Relaxed crystal structures

TiVSnC (P-3m1), relaxed in r2SCAN:
{"group": "P-3m1", "cell": {"a": 3.142, "c": 13.24}, "sites": [["Ti", "2d", "1/3", "2/3", 0.0846], ["V", "2d", "1/3", "2/3", 0.4274], ["Sn", "2d", "1/3", "2/3", 0.7403], ["C", "1a", 0, 0, 0], ["C", "1b", 0, 0, 0.5]]}

TiVSnC (P63mc), relaxed in r2SCAN:
{"group": "P6_3mc", "cell": {"a": 3.142, "c": 13.271}, "sites": [["Ti", "2b", "1/3", "2/3", 0.0846], ["V", "2b", "1/3", "2/3", 0.4269], ["Sn", "2b", "1/3", "2/3", 0.7608], ["C", "2a", 0, 0, 0.002]]}

TiVSnC (P63mc), relaxed in PBEsol:
{"group": "P6_3mc", "cell": {"a": 3.111, "c": 13.185}, "sites": [["Ti", "2b", "1/3", "2/3", 0.0846], ["V", "2b", "1/3", "2/3", 0.4262], ["Sn", "2b", "1/3", "2/3", 0.7604], ["C", "2a", 0, 0, 0.0013]]}

TiVPbC (P-3m1), relaxed in r2SCAN:
{"group": "P-3m1", "cell": {"a": 3.206, "c": 13.458}, "sites": [["Ti", "2d", "1/3", "2/3", 0.0803], ["V", "2d", "1/3", "2/3", 0.4327], ["Pb", "2d", "1/3", "2/3", 0.7407], ["C", "1a", 0, 0, 0], ["C", "1b", 0, 0, 0.5]]}

TiVPbC (P-3m1), relaxed in PBEsol:
{"group": "P-3m1", "cell": {"a": 3.175, "c": 13.355}, "sites": [["Ti", "2d", "1/3", "2/3", 0.0806], ["V", "2d", "1/3", "2/3", 0.4317], ["Pb", "2d", "1/3", "2/3", 0.7405], ["C", "1a", 0, 0, 0], ["C", "1b", 0, 0, 0.5]]}
